Relaxed structures from a DFT study of these cases:
- bulk polar (Pca21) HfO2; stress-free
- bulk fcc Pd; stress-free
- a shorted capacitor of polar (Pca21) HfO2 (001) between Pd(111) electrodes; 8 cation planes thick, fcc Pd strained to fit the film, abrupt single-domain model

They can include metastable forms, forms that only their symmetry keeps from distorting, and reference structures, such as a clean host or a free molecule. Many lattices were held, and may come from another functional. Learned potentials proposed many of the starting structures, and made any amorphous part.

A periodic stack of film and electrode (16 Hf, 32 O and 20 Pd atoms), relaxed in r2SCAN+rVV10 with its third lattice vector free:
68
Lattice="0 5.0118 0 -5.2214 0 0 -1.1053 2.2982 31.7236" pbc="T T T"
O -1.927 0.883 0.579
O -4.535 1.56 0.589
O -1.258 3.508 1.218
O -3.869 3.943 1.228
Hf -5.055 2.544 2.472
Hf -2.444 4.917 2.468
O -0.684 0.838 3.122
O -3.295 1.607 3.125
O -1.383 3.517 3.715
O -3.993 3.943 3.717
Hf -2.793 2.578 4.992
Hf -0.182 4.886 4.992
O -1.949 0.845 5.627
O -4.56 1.608 5.628
O -1.251 3.518 6.237
O -3.861 3.947 6.237
Hf -5.057 2.571 7.505
Hf -2.447 4.898 7.504
O -0.678 0.842 8.137
O -3.288 1.615 8.138
O -1.379 3.519 8.752
O -3.99 3.951 8.752
Hf -2.797 2.576 10.018
Hf -5.407 4.897 10.016
O -1.964 0.833 10.631
O -4.577 1.63 10.629
O -1.258 3.516 11.271
O -3.868 3.96 11.27
Hf -5.049 2.572 12.52
Hf -2.436 4.904 12.522
O -3.242 1.67 13.074
O -0.633 5.811 13.087
O -1.352 3.501 13.794
O -3.966 3.976 13.795
Hf -2.813 2.572 14.997
Hf -5.427 4.895 15.015
O -4.663 1.721 15.415
O -2.066 5.741 15.413
O -1.335 3.454 16.337
O -3.938 3.988 16.339
Hf -5.055 2.492 17.39
Hf -2.442 4.956 17.395
O -3.17 1.776 17.648
O -5.773 5.661 17.59
Pd -1.786 3.705 19.777
Pd -4.389 3.753 19.771
Pd -5.759 6.194 19.8
Pd -3.153 6.288 19.821
Pd -5.71 2.71 22.051
Pd -3.102 2.752 22.106
Pd -4.412 5.249 22.095
Pd -1.812 5.243 22.081
Pd -4.433 1.771 24.345
Pd -1.823 1.773 24.326
Pd -5.711 4.253 24.32
Pd -3.099 4.275 24.365
Pd -5.805 5.784 26.538
Pd -4.442 3.289 26.628
Pd -1.836 3.296 26.63
Pd -3.192 5.795 26.575
Pd -5.927 2.271 28.811
Pd -3.322 2.255 28.847
Pd -4.712 4.681 28.844
Pd -2.092 4.695 28.872
O -5.263 6.03 30.469
O -2.655 6.042 30.459
Hf -3.912 4.942 31.697
Hf -1.287 7.114 31.702
